Relaxed structures: P42/mnm TaO2(110) on I4/mmm Pt2Si(101)

4 cells of TaO2(110) on 6 of Pt2Si(101), with [1-10] along [10-1]; the film is strained by +3.5% and +2.0% in the plane and −1.7% along its normal. The learned potential PET-MAD placed the film on the substrate, for up to three pairs of terminations. DFT then relaxed up to 6 Å on each side of the interface, with the rest of the substrate held and the rest of the film rigid, and the same atoms of each slab alone.

The interface (64 O, 48 Pt, 24 Si and 32 Ta atoms), relaxed in r2SCAN+rVV10:
168
Lattice="0 7.1388 0 -11.8137 0 0 0 0 40.32" pbc="T T F"
Pt -9.848 1.586 7.382
Pt -5.91 1.586 7.382
Pt -1.972 1.586 7.382
Pt -7.879 5.156 7.382
Pt -3.941 5.156 7.382
Pt -0.003 5.156 7.382
Si -7.877 0.376 7.861
Si -3.939 0.376 7.861
Si -0.002 0.376 7.861
Si -9.846 3.946 7.861
Si -5.908 3.946 7.861
Si -1.97 3.946 7.861
Pt -7.877 2.788 8.822
Pt -3.94 2.788 8.822
Pt -0.002 2.788 8.822
Pt -9.846 6.358 8.822
Pt -5.909 6.358 8.822
Pt -1.971 6.358 8.822
Pt -7.877 0.417 10.398
Pt -3.939 0.417 10.398
Pt -0.001 0.417 10.398
Pt -9.845 3.987 10.398
Pt -5.908 3.987 10.398
Pt -1.97 3.987 10.398
Si -7.876 2.768 11.23
Si -3.939 2.768 11.23
Si -0.001 2.768 11.23
Si -9.845 6.337 11.23
Si -5.907 6.337 11.23
Si -1.97 6.337 11.23
Pt -9.845 1.553 12.035
Pt -5.907 1.553 12.035
Pt -1.969 1.553 12.035
Pt -7.876 5.122 12.035
Pt -3.938 5.122 12.035
Pt 0 5.122 12.035
Pt -7.876 2.639 13.677
Pt -3.938 2.639 13.677
Pt 0 2.639 13.677
Pt -9.845 6.208 13.677
Pt -5.907 6.208 13.677
Pt -1.969 6.208 13.677
Si -9.853 1.437 14.5
Si -5.901 1.44 14.483
Si -1.957 1.426 14.501
Si -7.884 4.997 14.478
Si -3.924 4.98 14.476
Si -0.006 4.985 14.507
Pt -11.808 0.206 15.297
Pt -3.922 0.226 15.292
Pt -7.881 0.253 15.316
Pt -9.852 3.785 15.315
Pt -5.909 3.795 15.315
Pt -1.953 3.755 15.311
Pt -9.877 1.471 16.947
Pt -5.875 1.469 16.894
Pt -3.889 4.902 16.862
Pt -7.894 4.962 16.86
Pt -1.924 1.433 16.96
Pt -0.011 4.895 16.951
Si -3.915 0.228 17.727
Si -0.008 0.194 17.729
Si -7.877 0.279 17.793
Si -1.921 3.709 17.922
Si -9.869 3.774 17.884
Si -5.856 3.808 17.852
Pt -5.907 6.18 18.22
Pt -2.081 6.067 18.396
Pt -9.78 6.169 18.362
Pt -7.827 2.64 18.491
Pt -3.943 2.542 18.59
Pt -11.751 2.48 18.82
O -4.875 6.141 20.285
O -7.375 5.915 20.42
O -10.714 5.984 20.375
O -1.389 6.278 20.383
Ta -7.607 2.765 20.978
Ta -4.4 2.575 21.087
Ta -3.145 6.092 21.092
Ta -9.049 6.42 21.127
O -9.083 1.225 21.208
Ta -1.702 2.53 21.172
Ta -10.799 2.581 21.233
O -3.123 0.998 21.32
O -9.145 3.848 21.308
O -6.047 3.796 21.308
O -3.1 4.108 21.314
O -6.135 1.227 21.392
O -0.117 1.023 21.724
O -0.187 4.078 21.703
Ta -6.096 6.498 21.791
Ta -0.173 6.108 21.912
O -4.392 6.117 22.721
O -1.936 6.085 22.773
O -10.22 6.191 22.773
O -7.816 6.323 22.765
O -1.682 2.564 23.21
O -4.596 2.533 23.251
O -10.501 2.561 23.456
O -7.58 2.563 23.48
Ta -9.044 2.557 24.743
Ta -5.946 2.574 24.691
Ta -3.107 2.578 24.703
Ta -0.336 2.566 24.713
Ta -10.648 6.139 24.71
Ta -7.431 6.147 24.7
Ta -4.739 6.145 24.676
Ta -1.533 6.138 24.694
O -9.05 0.521 24.84
O -3.147 0.502 24.775
O -6.126 4.548 24.789
O -3.154 4.618 24.781
O -9.031 4.654 24.796
O -6.123 0.629 24.851
O -0.144 0.609 24.861
O -0.139 4.524 24.854
O -10.525 2.581 26.176
O -7.572 2.581 26.176
O -4.619 2.581 26.176
O -1.665 2.581 26.176
O -10.526 6.15 26.742
O -7.572 6.15 26.742
O -4.619 6.15 26.742
O -1.665 6.15 26.742
Ta -9.047 6.149 28.127
Ta -6.094 6.149 28.127
Ta -3.14 6.149 28.127
Ta -0.187 6.149 28.127
O -9.049 1.056 28.223
O -6.096 1.056 28.223
O -3.142 1.056 28.223
O -0.189 1.056 28.223
Ta -10.524 2.579 28.208
Ta -7.571 2.579 28.208
Ta -4.617 2.579 28.208
Ta -1.664 2.579 28.208
O -9.052 4.105 28.226
O -6.099 4.105 28.226
O -3.145 4.105 28.226
O -0.192 4.105 28.226
O -10.527 6.153 29.604
O -7.573 6.153 29.604
O -4.62 6.153 29.604
O -1.666 6.153 29.604
O -10.522 2.575 30.288
O -7.569 2.575 30.288
O -4.615 2.575 30.288
O -1.662 2.575 30.288
Ta -10.511 6.149 31.461
Ta -7.557 6.149 31.461
Ta -4.604 6.149 31.461
Ta -1.65 6.149 31.461
Ta -9.042 2.578 31.749
Ta -6.088 2.578 31.749
Ta -3.135 2.578 31.749
Ta -0.181 2.578 31.749
O -9.041 4.713 31.833
O -6.088 4.713 31.833
O -3.134 4.713 31.833
O -0.181 4.713 31.833
O -9.043 0.44 31.851
O -6.089 0.44 31.851
O -3.136 0.44 31.851
O -0.182 0.44 31.851
O -10.519 2.585 32.952
O -7.566 2.585 32.952
O -4.612 2.585 32.952
O -1.659 2.585 32.952

The strained slab of P42/mnm TaO2(110) alone (64 O and 32 Ta atoms), relaxed in r2SCAN+rVV10:
96
Lattice="0 7.1388 0 -11.8137 0 0 0 0 26.88" pbc="T T F"
O -10.425 6.115 6.95
O -7.519 6.114 6.953
O -4.518 6.115 6.95
O -1.612 6.114 6.952
O -6.013 1.01 8.083
O -0.106 1.011 8.081
O -8.99 1.122 8.111
O -3.082 1.122 8.111
O -8.99 3.966 8.11
O -3.083 3.967 8.11
O -6.014 4.08 8.088
O -0.107 4.079 8.085
Ta -6.016 6.113 8.108
Ta -0.109 6.113 8.107
Ta -8.974 6.118 8.165
Ta -3.067 6.118 8.165
Ta -7.376 2.545 8.302
Ta -1.47 2.545 8.302
Ta -10.566 2.545 8.434
Ta -4.659 2.545 8.433
O -10.459 6.115 9.595
O -7.482 6.114 9.597
O -4.551 6.115 9.595
O -1.574 6.114 9.597
O -7.555 2.549 10.163
O -1.648 2.549 10.163
O -10.469 2.547 10.298
O -4.562 2.547 10.298
O -5.986 0.556 11.642
O -0.079 0.556 11.641
O -5.986 4.534 11.64
O -0.079 4.534 11.64
O -8.963 0.454 11.672
O -3.056 0.454 11.672
Ta -8.915 2.544 11.713
Ta -6.181 2.544 11.7
Ta -3.009 2.544 11.713
Ta -0.274 2.545 11.7
O -8.962 4.638 11.67
O -3.055 4.638 11.67
Ta -10.582 6.114 11.668
Ta -7.387 6.114 11.668
Ta -4.675 6.114 11.668
Ta -1.48 6.114 11.668
O -10.478 2.546 13.146
O -7.524 2.546 13.146
O -4.571 2.546 13.146
O -1.617 2.546 13.146
O -10.478 6.115 13.712
O -7.524 6.115 13.712
O -4.571 6.115 13.712
O -1.618 6.115 13.712
Ta -8.999 6.113 15.098
Ta -6.046 6.113 15.098
Ta -3.092 6.113 15.098
Ta -0.139 6.113 15.098
O -9.001 1.02 15.194
O -6.048 1.02 15.194
O -3.095 1.02 15.194
O -0.141 1.02 15.194
Ta -10.476 2.544 15.178
Ta -7.523 2.544 15.178
Ta -4.569 2.544 15.178
Ta -1.616 2.544 15.178
O -9.004 4.069 15.196
O -6.051 4.069 15.196
O -3.098 4.069 15.196
O -0.144 4.069 15.196
O -10.479 6.118 16.574
O -7.525 6.118 16.574
O -4.572 6.118 16.574
O -1.619 6.118 16.574
O -10.474 2.539 17.259
O -7.521 2.539 17.259
O -4.567 2.539 17.259
O -1.614 2.539 17.259
Ta -10.463 6.113 18.431
Ta -7.509 6.113 18.431
Ta -4.556 6.113 18.431
Ta -1.603 6.113 18.431
Ta -8.994 2.542 18.72
Ta -6.04 2.542 18.72
Ta -3.087 2.542 18.72
Ta -0.133 2.542 18.72
O -8.995 0.405 18.822
O -6.041 0.405 18.822
O -3.088 0.405 18.822
O -0.134 0.405 18.822
O -8.993 4.678 18.804
O -6.04 4.678 18.804
O -3.086 4.678 18.804
O -0.133 4.678 18.804
O -10.472 2.55 19.922
O -7.518 2.55 19.922
O -4.565 2.55 19.922
O -1.611 2.55 19.922
